Relaxed surfaces of CdSnSb2 (P-4m2)

Miller indices refer to the conventional cell with roughly a = 4.6 Å, c = 6.5 Å. A slab's termination, or an adsorbate's site, needn't be the most stable one. Unless it was free, the lattice is the bulk crystal's, which may come from another functional.

A (001) slab (4 Cd, 8 Sb and 4 Sn atoms), relaxed in r2SCAN+rVV10:
16
Lattice="6.4842 0 0 0 6.4842 0 0 0 27.4563" pbc="T T F"
Cd 0 0 8.486
Sb 1.903 1.903 8.713
Sb 4.581 4.581 8.713
Sn 3.242 0 10.45
Sn 0 3.242 10.45
Sb 4.93 1.555 12.152
Sb 1.555 4.93 12.152
Cd 3.242 3.242 13.558
Cd 0 0 13.899
Sb 1.688 1.688 15.304
Sb 4.797 4.797 15.304
Sn 3.242 0 17.006
Sn 0 3.242 17.006
Sb 5.145 1.339 18.744
Sb 1.339 5.145 18.744
Cd 3.242 3.242 18.97

A (001) slab (2 Cd, 4 Sb and 2 Sn atoms), relaxed in r2SCAN+rVV10 with the first 4 atoms held:
8
Lattice="4.585 0 0 0 4.585 0 0 0 25.8719" pbc="T T F"
Sn 2.292 2.292 10.459
Sb 2.292 0 12.144
Cd 0 0 13.728
Sb 0 2.292 15.313
Cd 0 0 7.225
Sb 0 2.292 8.717
Sn 2.292 2.292 17.045
Sb 2.292 0 18.739

A (102) slab (12 Cd, 24 Sb and 12 Sn atoms), relaxed in r2SCAN+rVV10 with the first 16 atoms held:
48
Lattice="9.17 0 0 0 11.2622 0 0 0 29.1014" pbc="T T F"
Sb 2.292 4.716 12.514
Sb 6.877 4.716 12.514
Sn 2.292 7.56 12.554
Sn 6.877 7.56 12.554
Cd 0 0.062 13.885
Cd 4.585 0.062 13.885
Sb 0 8.538 13.926
Sb 4.585 8.538 13.926
Sb 2.292 0.982 15.175
Sb 6.877 0.982 15.175
Sn 2.292 3.827 15.216
Sn 6.877 3.827 15.216
Cd 0 7.591 16.547
Cd 4.585 7.591 16.547
Sb 0 4.805 16.588
Sb 4.585 4.805 16.588
Sn 6.758 3.548 6.673
Sb 5.97 0.709 7.147
Sb 3.101 0.788 7.195
Sn 2.465 3.531 7.615
Sb 9.05 4.381 8.406
Sb 4.811 4.771 8.44
Cd 9.137 7.08 8.987
Cd 4.569 7.435 9.057
Sn 6.756 0.143 9.84
Sn 2.351 0.108 9.909
Sb 2.198 8.503 9.851
Sb 6.931 8.536 9.868
Cd 4.581 3.889 11.137
Sb 9.134 1.025 11.185
Cd 0.008 3.828 11.208
Sb 4.57 1.091 11.346
Sn 2.279 0.062 17.85
Sn 6.883 0.058 17.849
Sb 2.291 8.477 17.903
Sb 6.878 8.474 17.905
Sb 4.582 1.26 19.101
Sb 9.166 1.263 19.126
Cd 4.592 4.186 19.323
Cd 9.16 4.193 19.326
Sn 2.292 7.442 20.61
Sn 6.874 7.441 20.612
Sb 2.293 4.671 20.832
Sb 6.874 4.671 20.852
Cd 4.581 10.529 20.932
Cd 9.169 10.525 20.948
Sb -0.001 8.182 22.236
Sb 4.582 8.193 22.235

A (113) slab (14 Cd, 28 Sb and 14 Sn atoms), relaxed in r2SCAN+rVV10 with the first 18 atoms held:
56
Lattice="6.4842 0 0 0 23.439 0 0 0 27.041" pbc="T T F"
Sn 3.242 10.853 11.712
Sn 0 22.572 11.712
Sb 4.863 1.418 12.206
Sb 1.621 13.138 12.206
Cd 0 3.648 12.616
Cd 3.242 15.367 12.616
Sb 4.863 5.877 13.027
Sb 1.621 17.596 13.027
Sn 0 8.162 13.52
Sn 3.242 19.882 13.52
Sb 4.863 10.447 14.014
Sb 1.621 22.167 14.014
Cd 3.242 0.957 14.425
Cd 0 12.676 14.425
Sb 1.621 3.186 14.835
Sb 4.863 14.906 14.835
Sn 3.242 5.471 15.329
Sn 0 17.191 15.329
Sb 4.36 2.46 7.39
Sn 6.462 4.521 7.775
Sb 2.386 13.299 7.987
Cd 6.278 0.764 8.141
Sb 4.526 6.658 8.098
Sb 1.604 18.078 8.108
Sn 3.097 15.875 8.911
Sb 4.4 11.513 9.125
Cd 2.861 20.207 9.335
Cd 6.107 8.415 9.364
Sb 1.745 22.868 9.48
Sn 3.209 1.93 9.918
Sn 0.068 13.34 9.885
Sb 1.458 4.12 10.314
Cd 3.365 6.203 10.595
Sb 5.269 15.798 10.578
Cd 0.288 18.217 10.62
Sb 1.666 8.526 11.219
Sb 4.911 20.243 11.214
Sb 1.666 7.798 15.822
Sb 4.911 19.52 15.827
Cd 3.365 10.121 16.446
Cd 0.288 21.546 16.421
Sb 5.269 0.526 16.463
Sb 1.458 12.204 16.727
Sn 3.209 14.394 17.123
Sn 0.068 2.984 17.156
Sb 1.745 16.895 17.561
Cd 6.107 7.909 17.677
Cd 2.861 19.556 17.706
Sb 4.4 4.811 17.916
Sn 3.097 0.449 18.13
Sb 4.526 9.666 18.943
Cd 6.278 15.56 18.9
Sb 1.604 21.685 18.933
Sb 2.386 3.025 19.054
Sn 6.462 11.803 19.266
Sb 4.36 13.864 19.651

A (110) slab (10 Cd, 20 Sb and 10 Sn atoms), relaxed in r2SCAN+rVV10 with the first 20 atoms held:
40
Lattice="6.5382 0 0 0 12.9683 0 0 0 30.5904" pbc="T T F"
Cd 0 0 12.053
Sn 3.269 3.242 12.053
Cd 0 6.484 12.053
Sn 3.269 9.726 12.053
Sb 4.954 1.621 13.674
Sb 1.584 4.863 13.674
Sb 4.954 8.105 13.674
Sb 1.584 11.347 13.674
Sn 3.269 0 15.295
Cd 0 3.242 15.295
Sn 3.269 6.484 15.295
Cd 0 9.726 15.295
Sb 1.584 1.621 16.916
Sb 4.954 4.863 16.916
Sb 1.584 8.105 16.916
Sb 4.954 11.347 16.916
Cd 0 0 18.537
Sn 3.269 3.242 18.537
Cd 0 6.484 18.537
Sn 3.269 9.726 18.537
Sb 3.459 8.081 6.911
Sb 1.638 9.966 8.176
Cd 5.416 9.288 8.434
Sn 3.197 12.597 8.597
Sn 2.738 6.157 8.94
Cd 0.831 4.004 9.276
Sb 1.667 1.544 10.342
Sb 4.903 4.906 10.346
Sb 4.958 11.255 10.414
Sb 1.516 8.255 10.46
Sb 4.932 1.7 20.25
Sb 1.738 4.89 20.161
Sb 4.945 8.225 20.175
Sb 1.726 11.419 20.208
Sn 4.272 12.149 21.371
Cd 6.19 3.794 21.639
Cd 0.579 9.302 21.627
Sn 3.342 6.545 21.844
Sb 5.466 5.613 23.581
Sb 1.178 7.438 23.567
